Relaxed structures: P-1 Ca2V2O7(001) on I-42d CuInSe2(110)

2 cells of Ca2V2O7(001) on 2 of CuInSe2(110), with [010] along [1-11]; the film is strained by +4.7% and −0.5% in the plane and −0.8% along its normal. The learned potential PET-MAD placed the film on the substrate, for up to three pairs of terminations. DFT then relaxed up to 6 Å on each side of the interface, with the rest of the substrate held and the rest of the film rigid, and the same atoms of each slab alone.

The interface (24 Ca, 22 Cu, 22 In, 84 O, 44 Se and 24 V atoms), relaxed in r2SCAN+rVV10:
220
Lattice="7.1032 0 0 2.323 13.3781 0 0 0 53.76" pbc="T T F"
Se 2.553 0.927 6.72
Se 7.266 7.616 6.72
Se 4.715 4.078 6.886
Se 2.325 10.767 6.886
Cu 2.667 3.074 7.608
In 5.195 6.515 7.591
Cu 7.38 9.763 7.608
In 2.805 13.204 7.591
Cu 3.309 0.126 8.829
Cu 8.022 6.815 8.829
Se 1.193 4.343 8.932
Se 5.906 11.032 8.932
In 5.916 3.265 9.033
In 3.526 9.954 9.033
Se 5.732 0.689 9.164
Se 3.342 7.378 9.164
Se 2.285 0.762 10.932
Se 6.998 7.451 10.932
Cu 4.705 6.684 11.039
Cu 9.418 13.373 11.039
In 2.359 3.377 11.056
In 7.072 10.066 11.056
Se 4.801 4.273 11.19
Se 2.411 10.962 11.19
Se 5.988 0.937 12.98
Se 3.598 7.626 12.98
In 3.552 0 13.104
Cu 5.908 3.345 13.104
In 1.161 6.689 13.104
Cu 3.518 10.034 13.104
Se 1.099 4.08 13.227
Se 5.812 10.769 13.227
Se 4.65 4.08 15.026
Se 2.26 10.769 15.026
In 0 0 15.15
Cu 2.357 3.345 15.15
In 4.713 6.689 15.15
Cu 7.07 10.034 15.15
Se 2.436 0.937 15.273
Se 7.149 7.626 15.273
Se 1.241 4.282 17.072
Se 5.954 10.971 17.072
Cu 3.552 0 17.195
In 5.908 3.345 17.195
Cu 1.161 6.689 17.195
In 3.518 10.034 17.195
Se 5.845 0.735 17.319
Se 3.455 7.424 17.319
Se 2.294 0.735 19.117
Se 7.007 7.424 19.117
Cu 0 0 19.241
In 2.357 3.345 19.241
Cu 4.713 6.689 19.241
In 7.07 10.034 19.241
Se 4.793 4.282 19.364
Se 2.403 10.971 19.364
Se 5.988 0.937 21.163
Se 3.598 7.626 21.163
In 3.552 0 21.287
Cu 5.908 3.345 21.287
In 1.161 6.689 21.287
Cu 3.518 10.034 21.287
Se 1.099 4.08 21.41
Se 5.812 10.769 21.41
Se 4.579 4.035 23.154
Se 2.293 10.794 23.174
In 4.692 6.629 23.308
Cu 7.101 10.041 23.331
In 0.009 0.02 23.355
Cu 2.27 3.338 23.395
Se 7.102 7.626 23.448
Se 2.454 0.931 23.475
In 3.751 9.981 25.178
In 5.839 3.271 25.297
Se 1.116 4.313 25.274
Se 6.128 11.038 25.305
Se 3.287 7.427 25.352
Cu 3.513 0.078 25.469
Cu 8.021 6.713 25.5
Se 5.879 0.695 25.559
Cu 4.966 6.629 26.753
Se 4.591 4.325 27.306
Cu 2.608 13.243 27.262
In 2.144 3.261 27.437
In 7.423 9.99 27.364
Se 2.771 10.823 27.371
Se 2.48 0.707 27.493
Se 6.976 7.442 27.525
O 8.599 13.094 28.985
O 1.594 4.638 29.07
O 6.977 10.777 29.431
O 1.917 8.513 29.769
O 0.747 1.884 29.88
Ca 4.665 11.481 29.904
Ca 3.87 4.668 30.082
O 4.615 9.204 30.147
V 8.235 11.908 30.13
Ca 5.575 1.606 30.211
O 6.101 3.966 30.159
O 3.421 2.473 30.31
Ca 6.802 8.397 30.3
V 7.605 4.676 30.439
V 3.23 8.435 30.735
O 2.504 11.093 30.715
O 3.731 6.741 30.911
O 2.395 0.088 31.045
V 1.97 1.874 30.96
O 7.309 6.22 31.12
O 7.632 12.906 31.372
O 1.421 3.764 31.619
O 5.326 11.331 32.28
O 4.246 4.786 32.375
O 2.908 8.423 32.498
O 5.608 2.224 32.571
O 6.778 8.885 32.556
O 1.648 1.54 32.764
V 3.495 6.579 32.814
V 4.569 13.191 32.868
V 6.185 10.282 33.348
V 5.053 3.599 33.378
Ca 5.818 0.036 33.525
O 2.125 5.968 33.534
Ca 7.034 6.729 33.477
O 3.189 12.468 33.497
O 3.494 0.065 33.949
O 4.715 6.941 33.884
Ca 1.568 3.553 33.967
Ca 2.721 10.233 33.978
O 7.544 11.061 34.127
O 6.397 4.397 34.155
O 3.899 3.116 34.508
O 5.061 9.805 34.508
O 1.084 1.711 35.494
O 2.245 8.4 35.494
O 5.685 0.438 35.859
O 6.846 7.127 35.859
Ca 3.441 1.306 36.054
O 1.402 4.658 36.057
Ca 4.602 7.995 36.054
O 2.563 11.347 36.057
Ca 6.141 4.752 36.482
O 3.978 5.76 36.507
Ca 7.302 11.441 36.482
O 5.14 12.449 36.507
V 7.04 1.218 36.645
V 8.202 7.907 36.645
V 2.622 4.99 37.149
V 3.783 11.679 37.149
O 3.347 3.299 37.291
O 4.508 9.988 37.291
O 6.521 2.6 37.482
O 7.682 9.289 37.482
O 0.677 0.094 37.744
O 1.839 6.783 37.744
O 3.797 1.131 38.492
O 4.959 7.82 38.492
O 6.225 5.313 38.756
O 7.386 12.002 38.756
O 2.294 4.615 38.944
O 3.455 11.304 38.944
V 3.013 2.924 39.085
V 4.174 9.613 39.085
V 4.534 0.006 39.59
V 5.696 6.695 39.59
O 1.655 2.153 39.726
O 2.817 8.842 39.726
Ca 6.596 3.162 39.757
Ca 7.758 9.851 39.757
O 4.232 3.253 40.178
Ca 2.189 6.607 40.178
O 5.394 9.942 40.178
Ca 3.351 13.296 40.178
O 5.888 0.786 40.379
O 7.049 7.475 40.379
O 4.547 6.2 40.737
O 5.709 12.889 40.737
O 1.732 4.794 41.724
O 2.893 11.483 41.724
O 6.33 3.522 42.09
O 7.492 10.211 42.09
O 0.915 1.08 42.308
Ca 4.074 4.381 42.321
O 2.076 7.769 42.308
Ca 5.235 11.07 42.321
Ca 5.691 1.203 42.733
O 3.512 2.102 42.728
Ca 6.852 7.892 42.733
O 4.673 8.79 42.728
V 7.682 4.317 42.85
V 8.844 11.006 42.85
V 2.168 1.339 43.379
V 3.329 8.028 43.379
O 7.103 5.717 43.631
O 3.957 6.354 43.566
O 8.265 12.406 43.631
O 5.118 13.043 43.566
O 1.38 3.226 43.915
O 2.542 9.915 43.915
O 4.287 4.235 44.794
O 5.449 10.924 44.794
O 5.632 1.648 45.039
O 6.793 8.337 45.039
O 1.914 1.11 45.213
O 3.075 7.799 45.213
V 3.628 6.026 45.419
V 4.79 12.715 45.419
V 5.233 3.123 45.837
V 6.394 9.812 45.837
Ca 7.034 6.131 45.852
Ca 8.195 12.82 45.852
O 2.18 5.458 46.119
O 3.341 12.147 46.119
Ca 1.92 3.185 46.155
Ca 3.081 9.874 46.155
O 6.715 3.847 46.379
O 7.876 10.536 46.379
O 4.821 6.229 46.511
O 5.983 12.918 46.511
O 4.127 2.8 47.023
O 5.288 9.489 47.023

The strained slab of P-1 Ca2V2O7(001) alone (24 Ca, 84 O and 24 V atoms), relaxed in r2SCAN+rVV10:
132
Lattice="7.1032 0 0 2.323 13.3781 0 0 0 32" pbc="T T F"
O 1.477 5.115 7.082
O 2.639 11.803 7.083
O 0.789 1.679 7.625
O 1.951 8.368 7.625
O 6.012 4.047 7.759
O 7.174 10.736 7.759
O 3.436 2.445 8.004
Ca 3.68 4.712 7.963
O 4.598 9.134 8.005
Ca 4.842 11.401 7.963
Ca 5.672 1.754 8.258
V 7.493 4.781 8.286
Ca 6.834 8.443 8.258
V 8.655 11.47 8.286
V 1.987 1.88 8.712
V 3.149 8.569 8.712
O 2.56 0.104 8.911
O 3.721 6.793 8.911
O 7.101 6.251 9.098
O 8.263 12.94 9.098
O 1.355 3.686 9.33
O 2.516 10.375 9.33
O 4.24 4.679 10.201
O 5.402 11.368 10.201
O 1.658 1.559 10.548
O 5.625 2.192 10.478
O 2.82 8.248 10.548
O 6.787 8.881 10.478
V 3.459 6.567 10.736
V 4.621 13.256 10.736
V 5.047 3.59 11.266
V 6.208 10.279 11.266
Ca 5.884 0.021 11.397
O 2.111 5.808 11.388
Ca 7.046 6.71 11.397
O 3.272 12.497 11.388
O 3.553 0.136 11.804
Ca 1.556 3.534 11.807
O 4.715 6.825 11.804
Ca 2.718 10.223 11.807
O 6.396 4.383 12.034
O 7.558 11.072 12.034
O 3.896 3.108 12.393
O 5.058 9.796 12.393
O 1.081 1.702 13.38
O 2.242 8.391 13.38
O 5.682 0.43 13.744
O 6.843 7.119 13.744
Ca 3.438 1.298 13.94
O 1.399 4.649 13.942
Ca 4.599 7.987 13.94
O 2.56 11.338 13.942
Ca 6.138 4.743 14.367
O 3.975 5.751 14.392
Ca 7.299 11.432 14.367
O 5.137 12.44 14.392
V 7.037 1.209 14.53
V 8.199 7.898 14.53
V 2.619 4.982 15.034
V 3.78 11.671 15.034
O 3.344 3.291 15.177
O 4.505 9.98 15.177
O 6.518 2.591 15.368
O 7.68 9.28 15.368
O 0.674 0.085 15.629
O 1.836 6.774 15.629
O 3.794 1.122 16.377
O 4.956 7.811 16.377
O 6.222 5.304 16.641
O 7.383 11.993 16.641
O 2.291 4.607 16.829
O 3.452 11.296 16.829
V 3.01 2.916 16.97
V 4.171 9.605 16.97
V 5.693 6.686 17.475
V 6.855 13.376 17.475
O 1.652 2.144 17.611
Ca 6.593 3.153 17.642
O 2.814 8.833 17.611
Ca 7.755 9.842 17.642
O 4.229 3.245 18.063
Ca 2.186 6.598 18.063
O 5.391 9.934 18.063
Ca 3.348 13.287 18.063
O 5.885 0.777 18.265
O 7.046 7.466 18.265
O 4.545 6.191 18.623
O 5.706 12.88 18.623
O 1.729 4.786 19.609
O 2.89 11.475 19.609
O 6.327 3.513 19.975
O 7.489 10.203 19.975
O 0.912 1.071 20.194
Ca 4.071 4.372 20.206
O 2.073 7.76 20.194
Ca 5.232 11.061 20.206
Ca 5.688 1.195 20.618
O 3.509 2.093 20.613
Ca 6.849 7.884 20.618
O 4.67 8.782 20.613
V 7.679 4.308 20.735
V 8.841 10.997 20.735
V 2.165 1.33 21.265
V 3.326 8.019 21.265
O 7.101 5.708 21.517
O 3.954 6.345 21.452
O 8.262 12.397 21.517
O 5.115 13.034 21.452
O 1.377 3.217 21.8
O 2.539 9.906 21.8
O 4.285 4.226 22.679
O 5.446 10.915 22.679
O 5.629 1.639 22.924
O 6.79 8.328 22.924
O 1.911 1.102 23.099
O 3.072 7.791 23.099
V 3.626 6.017 23.304
V 4.787 12.706 23.304
V 5.23 3.115 23.722
Ca 7.031 6.122 23.738
V 6.391 9.803 23.722
Ca 8.193 12.811 23.738
Ca 1.917 3.176 24.04
O 2.177 5.45 24.005
Ca 3.078 9.865 24.04
O 3.338 12.139 24.005
O 6.712 3.838 24.264
O 7.873 10.527 24.264
O 4.819 6.221 24.397
O 5.98 12.909 24.397
O 4.124 2.791 24.909
O 5.285 9.48 24.909

The interface (24 Ca, 22 Cu, 22 In, 84 O, 44 Se and 24 V atoms), relaxed in r2SCAN+rVV10:
220
Lattice="7.1032 0 0 2.323 13.3781 0 0 0 56" pbc="T T F"
Se 2.553 0.927 7.397
Se 7.266 7.616 7.397
Se 4.715 4.078 7.564
Se 2.325 10.767 7.564
Cu 2.667 3.074 8.285
In 5.195 6.515 8.268
Cu 7.38 9.763 8.285
In 2.805 13.204 8.268
Cu 3.309 0.126 9.506
Cu 8.022 6.815 9.506
Se 1.193 4.343 9.609
Se 5.906 11.032 9.609
In 5.916 3.265 9.711
In 3.526 9.954 9.711
Se 5.732 0.689 9.841
Se 3.342 7.378 9.841
Se 2.285 0.762 11.61
Se 6.998 7.451 11.61
In 2.359 3.377 11.733
Cu 4.705 6.684 11.717
In 7.072 10.066 11.733
Cu 9.418 13.373 11.717
Se 4.801 4.273 11.867
Se 2.411 10.962 11.867
Se 5.988 0.937 13.658
Se 3.598 7.626 13.658
In 3.552 0 13.781
Cu 5.908 3.345 13.781
In 1.161 6.689 13.781
Cu 3.518 10.034 13.781
Se 1.099 4.08 13.905
Se 5.812 10.769 13.905
Se 4.65 4.08 15.703
Se 2.26 10.769 15.703
In 0 0 15.827
Cu 2.357 3.345 15.827
In 4.713 6.689 15.827
Cu 7.07 10.034 15.827
Se 2.436 0.937 15.95
Se 7.149 7.626 15.95
Se 1.241 4.282 17.749
Se 5.954 10.971 17.749
Cu 3.552 0 17.873
In 5.908 3.345 17.873
Cu 1.161 6.689 17.873
In 3.518 10.034 17.873
Se 5.845 0.735 17.996
Se 3.455 7.424 17.996
Se 2.294 0.735 19.795
Se 7.007 7.424 19.795
Cu 0 0 19.918
In 2.357 3.345 19.918
Cu 4.713 6.689 19.918
In 7.07 10.034 19.918
Se 4.793 4.282 20.042
Se 2.403 10.971 20.042
Se 5.988 0.937 21.84
Se 3.598 7.626 21.84
In 3.552 0 21.964
Cu 5.908 3.345 21.964
In 1.161 6.689 21.964
Cu 3.518 10.034 21.964
Se 1.099 4.08 22.087
Se 5.812 10.769 22.087
Se 2.209 10.778 23.821
Se 4.705 4.076 23.948
In 7.097 0.008 23.991
Cu 2.395 3.357 23.998
In 4.722 6.674 23.99
Cu 7.026 10.037 24.048
Se 2.414 0.945 24.117
Se 7.159 7.615 24.151
Se 5.859 11.037 25.897
Se 5.726 0.774 26.037
Se 1.349 4.189 26.026
Cu 1.218 6.562 25.968
In 3.447 10.069 25.989
Cu 3.415 0.063 26.122
In 5.989 3.345 26.147
Se 3.443 7.442 26.142
Cu 5.005 6.434 27.556
Cu 0.071 0.058 27.792
Se 7.119 7.399 27.886
In 7.11 9.953 27.883
In 2.587 3.071 28.061
Se 2.318 11.04 28.057
Se 2.34 0.55 28.194
Se 4.91 4.25 28.397
O 5.896 0.832 29.12
O 6.5 9.477 29.959
O 2.031 3.429 30.13
O 7.841 5.959 30.188
V 6.941 7.835 30.423
V 5.766 0.379 30.693
O 3.612 9.948 30.714
O 8.38 11.926 30.817
O 5.548 7.073 31.029
V 1.495 4.773 31.093
O 4.153 0.416 31.193
Ca 2.065 1.271 31.178
Ca 3.385 7.819 31.359
V 2.826 11.223 31.447
Ca 6.111 11.315 31.539
O 6.879 1.307 31.613
O 8.166 8.166 31.552
Ca 5.218 4.752 31.71
O 4.045 12.399 31.74
O 2.901 5.493 31.862
O 7.469 4.19 32.219
O 2.432 10.725 32.976
O 4.614 2.877 33.161
O 5.768 9.495 33.154
O 2.113 1.596 33.546
O 3.294 8.126 33.636
Ca 6.919 2.322 33.736
O 4.998 5.819 33.718
O 6.106 12.447 33.703
Ca 8.136 9.014 33.818
O 6.382 0.054 34.195
Ca 2.655 5.824 34.21
O 7.599 6.774 34.21
Ca 3.752 12.465 34.176
V 3.489 2.325 34.317
V 4.648 8.994 34.336
V 6.21 6.07 34.838
V 7.306 12.744 34.822
O 6.864 4.356 34.96
O 7.929 11.016 34.965
O 2.967 3.702 35.171
O 4.154 10.358 35.212
O 4.255 1.195 35.423
O 5.417 7.884 35.423
O 7.375 2.232 36.17
O 8.537 8.921 36.17
O 2.7 6.414 36.435
O 3.861 13.103 36.435
O 5.872 5.716 36.623
O 7.033 12.405 36.623
V 6.59 4.025 36.764
V 7.752 10.714 36.764
V 1.009 1.107 37.269
V 2.171 7.796 37.269
O 5.233 3.253 37.405
Ca 3.071 4.263 37.435
O 6.395 9.942 37.405
Ca 4.233 10.952 37.435
Ca 4.606 1.019 37.857
O 7.81 4.354 37.857
Ca 5.767 7.708 37.857
O 8.972 11.043 37.857
O 2.362 1.887 38.058
O 3.524 8.576 38.058
O 6.964 0.612 38.416
O 8.125 7.301 38.416
O 5.31 5.895 39.403
O 6.471 12.584 39.403
O 2.808 4.623 39.767
O 3.969 11.312 39.767
O 4.466 2.153 39.965
Ca 7.667 5.491 39.963
O 5.628 8.842 39.965
Ca 8.828 12.18 39.963
Ca 2.102 2.247 40.39
O 7.043 3.255 40.415
Ca 3.264 8.936 40.39
O 8.204 9.944 40.415
V 4.163 5.402 40.553
V 5.325 12.091 40.553
V 5.686 2.486 41.057
V 6.848 9.175 41.057
O 6.411 0.795 41.2
O 7.573 7.484 41.2
O 2.482 0.095 41.391
O 3.644 6.784 41.391
O 4.904 4.279 41.652
O 6.065 10.967 41.652
O 8.024 5.316 42.4
O 9.185 12.005 42.4
O 2.186 2.808 42.664
O 3.348 9.497 42.664
O 5.409 2.156 42.867
O 6.571 8.845 42.867
V 6.072 0.454 42.988
V 7.234 7.143 42.988
V 1.677 4.202 43.49
V 2.838 10.891 43.49
Ca 2.527 0.632 43.615
O 5.857 6.397 43.574
Ca 3.688 7.321 43.615
O 7.019 13.086 43.574
O 0.191 0.705 44.095
O 1.353 7.394 44.095
Ca 5.311 4.172 44.162
O 3.045 4.974 44.248
Ca 6.473 10.861 44.162
O 4.207 11.663 44.248
O 7.65 3.734 44.668
O 8.812 10.424 44.668
O 4.871 2.346 45.685
O 6.032 9.036 45.685
O 2.319 1.026 45.889
O 3.48 7.715 45.889
Ca 7.206 1.878 46.088
Ca 8.367 8.567 46.088
O 5.287 5.312 46.214
O 6.448 12.001 46.214
Ca 2.916 5.418 46.543
Ca 4.078 12.107 46.543
V 3.588 1.908 46.715
V 4.75 8.598 46.715
O 7.941 6.448 46.858
O 9.102 13.137 46.858
O 2.823 3.265 47.301
O 3.985 9.954 47.301
V 6.337 5.986 47.4
V 7.498 12.675 47.4
O 4.254 0.82 47.921
O 5.415 7.509 47.921
O 6.467 4.927 48.591
O 7.628 11.616 48.591

The strained slab of P-1 Ca2V2O7(001) alone (24 Ca, 84 O and 24 V atoms), relaxed in r2SCAN+rVV10:
132
Lattice="7.1032 0 0 2.323 13.3781 0 0 0 33.6" pbc="T T F"
O 5.782 1.617 7.136
O 6.943 8.306 7.136
O 8.008 5.711 7.78
O 9.17 12.4 7.78
V 5.929 0.55 8.316
V 7.09 7.239 8.316
O 2.311 3.249 8.387
O 3.473 9.938 8.387
O 4.333 0.077 8.862
O 5.494 6.766 8.862
V 1.573 4.615 8.983
V 2.735 11.304 8.983
Ca 2.243 1.089 9.136
Ca 3.405 7.779 9.136
O 6.991 1.22 9.493
O 8.152 7.909 9.493
Ca 5.085 4.647 9.62
Ca 6.247 11.337 9.62
O 2.854 5.485 9.805
O 4.016 12.174 9.805
O 7.411 4.186 10.039
O 8.572 10.875 10.04
O 4.629 2.787 11.024
O 5.79 9.476 11.024
O 2.131 1.542 11.438
O 3.292 8.231 11.438
Ca 6.963 2.343 11.55
Ca 8.124 9.032 11.55
O 4.972 5.81 11.615
O 6.133 12.499 11.615
O 6.418 0.114 12.122
Ca 2.629 5.876 12.08
O 7.58 6.803 12.122
Ca 3.79 12.565 12.08
V 3.495 2.317 12.201
V 4.657 9.006 12.201
V 6.199 6.066 12.715
V 7.36 12.755 12.715
O 6.866 4.357 12.835
O 8.027 11.046 12.835
O 2.974 3.715 13.019
O 4.135 10.404 13.019
O 4.251 1.203 13.297
O 5.413 7.892 13.297
O 7.371 2.24 14.045
O 8.533 8.929 14.045
O 2.695 6.421 14.309
O 3.857 13.111 14.309
O 5.868 5.724 14.497
O 7.029 12.413 14.497
V 6.586 4.033 14.638
V 7.748 10.722 14.638
V 1.005 1.115 15.143
V 2.167 7.804 15.143
O 5.229 3.261 15.279
Ca 3.067 4.271 15.31
O 6.391 9.95 15.279
Ca 4.229 10.96 15.31
Ca 4.601 1.027 15.732
O 7.806 4.362 15.731
Ca 5.763 7.716 15.732
O 8.968 11.051 15.731
O 2.358 1.895 15.933
O 3.52 8.584 15.933
O 6.96 0.619 16.291
O 8.121 7.309 16.291
O 5.306 5.903 17.277
O 6.467 12.592 17.277
O 2.804 4.631 17.642
O 3.965 11.32 17.642
O 4.462 2.161 17.84
Ca 7.663 5.499 17.837
O 5.624 8.85 17.84
Ca 8.824 12.188 17.837
Ca 2.098 2.255 18.265
O 7.039 3.263 18.29
Ca 3.26 8.944 18.265
O 8.2 9.952 18.29
V 4.159 5.41 18.428
V 5.321 12.099 18.428
V 5.682 2.494 18.932
V 6.844 9.183 18.932
O 6.407 0.803 19.075
O 7.569 7.492 19.075
O 2.478 0.103 19.265
O 3.64 6.792 19.265
O 4.9 4.286 19.527
O 6.061 10.975 19.527
O 8.019 5.323 20.275
O 9.181 12.012 20.275
O 2.182 2.816 20.539
O 3.344 9.505 20.539
O 5.405 2.164 20.741
O 6.566 8.853 20.741
V 6.068 0.462 20.863
V 7.23 7.151 20.863
V 1.673 4.21 21.365
O 5.853 6.405 21.448
V 2.834 10.899 21.365
O 7.015 13.094 21.448
Ca 2.523 0.64 21.49
Ca 3.684 7.329 21.49
O 0.187 0.713 21.969
Ca 5.307 4.18 22.037
O 1.349 7.402 21.969
Ca 6.469 10.869 22.037
O 3.041 4.982 22.123
O 4.203 11.671 22.123
O 7.646 3.742 22.542
O 8.807 10.431 22.542
O 4.867 2.354 23.56
O 6.028 9.043 23.56
O 2.315 1.034 23.763
O 3.476 7.723 23.763
Ca 7.202 1.886 23.962
Ca 8.363 8.575 23.962
O 5.282 5.32 24.088
O 6.444 12.009 24.088
Ca 2.912 5.426 24.418
Ca 4.074 12.115 24.418
V 3.584 1.916 24.59
V 4.746 8.605 24.59
O 7.937 6.456 24.732
O 9.098 13.145 24.732
O 2.819 3.273 25.176
O 3.981 9.962 25.176
V 6.333 5.994 25.274
V 7.494 12.683 25.274
O 4.25 0.828 25.795
O 5.411 7.517 25.795
O 6.463 4.935 26.465
O 7.624 11.624 26.465
